Relaxed surfaces of BaRuO3 (R-3m)

Miller indices refer to the conventional cell with roughly a = 5.8 Å, c = 21.6 Å. A slab's termination, or an adsorbate's site, needn't be the most stable one. Unless it was free, the lattice is the bulk crystal's, which may come from another functional.

A (10-11) slab (9 Ba, 27 O and 9 Ru atoms, net moment 3.8 μB), relaxed in r2SCAN with the first 15 atoms held:
45
Lattice="5.8009 0 0 -2.9005 7.3717 0 0 0 29.2758" pbc="T T F"
Ba 2.9 2.795 12.744
O 0 2.697 12.885
O -1.377 5.313 13.083
O 1.377 5.313 13.083
Ru 0 6.695 13.537
O 1.45 0.559 14.11
O 4.351 0.559 14.11
Ru 0 4.245 14.11
Ru 0 1.795 14.683
O 1.377 3.176 15.137
O 4.424 3.176 15.137
O 0 5.792 15.334
Ba 2.9 5.695 15.475
O 0 1.118 16.532
Ba 2.9 1.118 16.532
O 2.9 1.642 8.035
Ba 0 1.863 8.087
O -1.543 4.215 8.374
O 1.543 4.215 8.374
Ru 2.9 5.593 8.847
O -1.512 6.93 9.152
O 1.512 6.93 9.152
Ru 2.9 3.159 9.288
Ru 2.9 0.651 9.741
O 1.538 2.044 10.299
O 4.263 2.044 10.299
Ba 0 4.696 10.638
O 2.9 4.739 10.57
O 0 7.325 11.643
Ba 0 0.068 11.717
Ba 0 3.928 17.538
O 2.9 3.9 17.804
O -1.523 6.421 17.979
O 1.523 6.421 17.979
Ru 0 0.445 18.375
O 1.436 1.74 18.881
O 4.365 1.74 18.881
Ru 2.9 5.387 19.067
Ru 2.9 2.902 19.595
O -1.507 4.282 20.063
O 1.507 4.282 20.063
Ba 0 6.831 20.16
O 2.9 7.013 20.244
Ba 0 2.369 21.083
O 2.9 1.953 21.23

A (10-11) slab (18 Ba, 54 O and 18 Ru atoms, net moment 7.7 μB), relaxed in r2SCAN with the first 34 atoms held:
90
Lattice="5.8009 0 0 0 14.7435 0 0 0 30.3322" pbc="T T F"
O 0 1.118 12.744
Ba 2.9 1.118 12.744
Ba 0 8.49 12.744
O 2.9 8.49 12.744
Ba 0 3.913 13.801
Ba 2.9 11.285 13.801
O 2.9 3.815 13.941
O 0 11.187 13.941
O 1.524 6.431 14.139
O 4.277 6.431 14.139
O 1.377 13.803 14.139
O 4.424 13.803 14.139
Ru 0 0.441 14.593
Ru 2.9 7.813 14.593
O 1.45 1.677 15.166
O 4.351 1.677 15.166
Ru 2.9 5.363 15.166
O 1.45 9.049 15.166
O 4.351 9.049 15.166
Ru 0 12.735 15.166
Ru 2.9 2.913 15.739
Ru 0 10.285 15.739
O 1.524 4.294 16.193
O 4.277 4.294 16.193
O 1.377 11.666 16.193
O 4.424 11.666 16.193
O 2.9 6.91 16.391
O 0 14.282 16.391
Ba 0 6.812 16.532
Ba 2.9 14.184 16.532
Ba 0 2.236 17.588
O 2.9 2.236 17.588
O 0 9.608 17.588
Ba 2.9 9.608 17.588
O 2.9 0.326 8.095
Ba 0 14.66 8.178
O 0 2.558 9.052
Ba 2.9 2.869 9.11
O 2.9 10.107 9.085
Ba 0 10.264 9.156
O 1.492 12.73 9.198
O 4.309 12.73 9.198
O 1.334 5.285 9.378
O 4.467 5.285 9.378
Ru 2.9 14.09 9.696
Ru 0 6.671 9.882
O 1.401 8.006 10.247
O 4.399 8.006 10.247
Ru 2.9 11.68 10.223
Ru 0 4.191 10.289
O 1.417 0.483 10.408
O 4.384 0.483 10.408
Ru 2.9 9.121 10.827
Ru 0 1.782 10.905
O 1.561 10.568 11.287
O 4.24 10.568 11.287
O 1.392 3.142 11.351
O 4.409 3.142 11.351
O 2.9 13.147 11.515
O 0 5.754 11.57
Ba 2.9 5.735 11.652
Ba 0 13.096 11.757
Ba 0 12.373 18.576
Ba 2.9 4.991 18.68
O 0 4.971 18.762
O 2.9 12.323 18.817
O 1.561 0.157 19.046
O 4.24 0.157 19.046
O 1.392 7.584 18.981
O 4.409 7.584 18.981
Ru 0 8.943 19.427
Ru 2.9 1.605 19.505
O 1.417 10.243 19.925
O 4.384 10.243 19.925
Ru 0 6.535 20.043
O 1.401 2.72 20.086
O 4.399 2.72 20.086
Ru 2.9 13.79 20.109
Ru 0 4.054 20.45
Ru 2.9 11.379 20.636
O 1.334 5.441 20.954
O 4.467 5.441 20.954
O 1.492 12.74 21.134
O 4.309 12.74 21.134
Ba 0 0.461 21.176
O 2.9 0.619 21.247
Ba 2.9 7.857 21.222
O 0 8.168 21.28
O 2.9 10.4 22.238
Ba 0 10.809 22.154

A (20-25) slab (15 Ba, 45 O and 15 Ru atoms, net moment 8 μB), relaxed in r2SCAN with the first 29 atoms held:
75
Lattice="5.8009 0 0 -2.9005 16.5846 0 0 0 27.0012" pbc="T T F"
O 2.9 8.687 12.067
O 1.377 0.521 12.206
O 4.424 0.521 12.206
Ru 0 1.975 12.237
Ba 0 8.635 12.23
O 1.45 3.324 12.424
O 4.351 3.324 12.424
O 0 11.616 12.424
Ba 2.9 11.616 12.424
Ru 2.9 4.674 12.611
O 1.524 6.127 12.642
O 4.277 6.127 12.642
Ba 0 14.598 12.618
O 2.9 14.546 12.781
Ru 2.9 16.384 13.501
O 0 1.637 14.22
Ba 2.9 1.584 14.383
O -1.377 10.055 14.359
O 1.377 10.055 14.359
Ru 0 11.509 14.39
Ba 0 4.566 14.577
O 2.9 4.566 14.577
O -1.45 12.859 14.577
O 1.45 12.859 14.577
Ba 2.9 7.548 14.771
Ru 2.9 14.208 14.764
O -1.524 15.662 14.795
O 1.524 15.662 14.795
O 0 7.496 14.934
O 2.984 1.244 7.701
O 1.308 14.671 7.71
O -1.321 14.668 7.8
Ru 0.035 16.097 7.824
O 2.923 9.487 8.202
Ba 0.005 9.124 8.421
Ba 2.918 12.181 8.432
O 0.028 11.99 8.474
Ru -0.016 13.959 9.049
O -0.052 15.91 9.8
O 1.496 7.628 10.009
O 4.282 7.598 10.027
Ru 2.901 9.061 10.047
Ba 2.885 15.697 10.155
O -0.002 2.152 10.331
O 1.458 10.412 10.339
Ba 2.896 2.011 10.402
O -1.41 10.365 10.36
O -1.34 13.258 10.44
O 1.309 13.296 10.4
Ru 0.001 11.75 10.47
Ba -0.013 5.038 10.644
O 2.866 4.988 10.603
Ru 2.892 6.851 11.296
Ru 0 9.364 15.697
Ba 2.906 11.071 16.414
O 0.01 11.262 16.392
O 1.571 2.946 16.536
O 4.219 2.893 16.563
Ru 2.908 4.492 16.581
Ba 0.003 14.105 16.608
O 2.9 14.034 16.66
Ba -0.011 0.41 16.838
O 1.426 5.719 16.842
O 4.437 5.687 16.829
Ru 0.016 7.119 16.811
O -1.335 8.598 16.863
O 1.34 8.593 16.885
O 2.876 0.182 17.16
Ru 2.901 2.14 17.875
Ba 0.027 3.857 18.531
O 2.956 4.004 18.495
Ru 2.949 0.023 19.135
O 1.565 1.419 19.098
O 4.265 1.408 19.196
O 0.088 14.886 19.318

A (02-21) slab (15 Ba, 45 O and 15 Ru atoms, net moment 9.7 μB), relaxed in r2SCAN with the first 31 atoms held:
75
Lattice="5.8009 0 0 -2.9005 14.461 0 0 0 29.222" pbc="T T F"
Ru 2.9 10.134 12.142
Ru 2.9 12.634 12.422
Ba 0 1.711 12.839
O -1.524 8.783 12.751
O 1.524 8.783 12.751
O 2.9 1.571 12.939
Ba 0 6.377 13.376
O 2.9 6.377 13.376
O -1.45 13.607 13.376
O 1.45 13.607 13.376
O 2.9 11.182 13.814
Ba 0 11.043 13.914
O 1.524 3.97 14.001
O 4.277 3.97 14.001
Ru 2.9 0.119 14.33
Ru 2.9 2.619 14.611
Ru 2.9 5.119 14.892
O 1.524 1.268 15.221
O 4.277 1.268 15.221
Ba 2.9 8.656 15.308
O 0 8.517 15.408
O 1.45 6.092 15.846
O 4.351 6.092 15.846
O 0 13.322 15.846
Ba 2.9 13.322 15.846
O 2.9 3.667 16.283
Ba 0 3.527 16.383
O -1.377 10.916 16.471
O 1.377 10.916 16.471
Ru 0 7.065 16.8
Ru 0 9.565 17.08
O -0.248 2.164 8.013
Ba 2.847 2.346 8.115
O 1.102 14.361 8.637
Ba 2.926 6.815 8.665
O 0.002 7.22 8.717
O 1.412 4.624 8.933
O 4.405 4.679 8.963
Ru 5.458 0.669 9.45
Ru 0.015 3.313 9.555
Ru 0.014 5.753 9.899
O 1.298 1.827 10.156
O 4.431 2.067 10.299
O 2.939 9.014 10.425
Ba 0.02 9.228 10.535
O 1.498 6.598 10.939
O 2.923 13.924 10.896
O 4.348 6.592 10.975
Ba -0.073 13.798 10.991
O 0.091 4.259 11.283
Ba 2.903 4.131 11.522
O -1.498 11.491 11.545
O 1.527 11.439 11.571
Ru 2.903 7.636 11.877
Ru 0.009 12.07 17.421
O -1.396 8.227 17.64
Ba 2.952 1.021 17.75
O 1.406 8.216 17.656
O 0.134 1.12 17.865
O 0 5.734 18.208
Ba 2.862 5.866 18.248
O 1.528 12.987 18.319
O -1.484 12.998 18.37
Ba 2.904 10.449 18.636
O 0.017 10.59 18.738
O 4.409 3.395 18.926
Ru 2.932 14.114 19.131
O 1.469 3.69 19.261
Ru 0.089 2.185 19.611
Ru -0.254 4.632 19.859
O 4.504 0.785 20.04
O 1.407 0.863 20.084
O 4.236 5.606 20.615
Ba 2.969 2.757 21.176
O -0.191 3.199 21.28

A (10-10) slab (21 Ba, 63 O and 21 Ru atoms, net moment 13.6 μB), relaxed in r2SCAN with the first 43 atoms held:
105
Lattice="5.8009 0 0 0 21.5488 0 0 0 29.0565" pbc="T T F"
O 1.524 12.047 12.111
O 4.277 12.047 12.111
O 0 4.824 12.756
O 0 0 12.871
Ba 2.9 0 12.871
Ba 2.9 4.697 12.871
Ru 2.9 8.259 12.879
Ru 2.9 10.775 12.871
Ru 2.9 13.291 12.864
Ba 2.9 16.852 12.872
O 0 16.725 12.987
O 1.524 9.503 13.632
O 4.277 9.503 13.632
O 1.45 14.366 13.7
O 4.351 14.366 13.7
O 1.377 19.23 13.768
O 4.424 19.23 13.768
O 2.9 12.007 14.413
Ba 0 2.487 14.529
Ba 0 7.183 14.529
O 2.9 7.183 14.529
Ba 0 11.88 14.528
Ru 0 15.442 14.536
Ru 0 17.958 14.529
Ru 0 20.474 14.521
O 2.9 2.36 14.644
O 1.377 16.686 15.289
O 4.424 16.686 15.289
O 1.45 0.001 15.357
O 4.351 0.001 15.357
O 1.524 4.864 15.425
O 4.277 4.864 15.425
O 0 19.19 16.07
Ru 2.9 1.076 16.193
Ru 2.9 3.592 16.186
Ru 2.9 6.108 16.178
Ba 2.9 9.67 16.186
O 0 14.367 16.186
Ba 2.9 14.367 16.186
Ba 2.9 19.063 16.185
O 0 9.543 16.301
O 1.524 2.32 16.946
O 4.277 2.32 16.946
O 2.9 16.468 7.94
Ba 0 17.201 7.951
O 2.9 0.273 8.135
Ba 0 21.435 8.211
O 1.54 19.254 8.717
O 4.261 19.254 8.717
Ru 2.9 17.881 9.394
Ru 2.9 20.524 9.528
O 0 2.326 9.644
Ba 2.9 2.464 9.74
Ru 2.9 15.52 9.68
Ba 2.9 7.028 9.812
O 0 7.437 9.781
O 1.332 16.651 10.072
O 4.469 16.651 10.072
O 1.403 4.92 10.408
O 4.398 4.92 10.408
O 1.438 21.499 10.463
O 4.363 21.499 10.463
O 2.9 19.139 10.997
Ru 0 3.65 11.162
Ru 0 6.154 11.168
O 2.9 14.382 11.183
Ru 0 1.101 11.26
O 2.9 9.483 11.291
Ba 0 19.07 11.285
Ba 0 9.668 11.389
Ba 0 14.333 11.403
O 1.375 2.376 11.959
O 4.426 2.376 11.959
O 1.472 7.131 12.094
O 4.329 7.131 12.094
O 1.391 7.099 17.026
O 4.41 7.099 17.026
O 1.36 12.033 17.138
O 4.44 12.033 17.138
Ba 0 4.632 17.653
O 2.9 4.807 17.689
Ru 0 8.281 17.734
O 2.9 21.376 17.71
Ba 0 0.128 17.873
Ru 0 10.758 17.909
O 2.9 16.68 17.91
Ba 0 16.844 17.889
Ru 0 13.313 17.955
O 1.36 9.537 18.548
O 4.441 9.537 18.548
O 1.519 14.274 18.747
O 4.282 14.274 18.747
O 1.553 19.132 18.746
O 4.247 19.132 18.746
Ba 2.9 11.77 19.347
O 0 11.979 19.436
Ru 2.9 15.483 19.407
Ru 2.9 17.921 19.529
Ru 2.9 20.618 19.521
O 1.541 16.705 20.2
O 4.26 16.705 20.2
O 1.458 21.498 20.168
O 4.343 21.498 20.168
Ba 0 19.371 20.946
O 2.9 19.214 20.977
